Relaxed crystal structures

YIr2O6 (P-31m), relaxed in r2SCAN:
{"group": "P-31m", "cell": {"a": 5.205, "c": 4.779}, "sites": [["Y", "1a", 0, 0, 0], ["Ir", "2d", "1/3", "2/3", 0.5], ["O", "6k", 0.3583, 0, 0.2785]]}

PbIr2O6 (P-31m), relaxed in r2SCAN:
{"group": "P-31m", "cell": {"a": 5.293, "c": 5.017}, "sites": [["Pb", "1a", 0, 0, 0], ["Ir", "2d", "1/3", "2/3", 0.5], ["O", "6k", 0.3783, 0, 0.292]]}

KIr2O6 (P-31m), relaxed in r2SCAN:
{"group": "P-31m", "cell": {"a": 5.27, "c": 5.742}, "sites": [["K", "1a", 0, 0, 0], ["Ir", "2d", "1/3", "2/3", 0.5], ["O", "6k", 0.3891, 0, 0.3194]]}
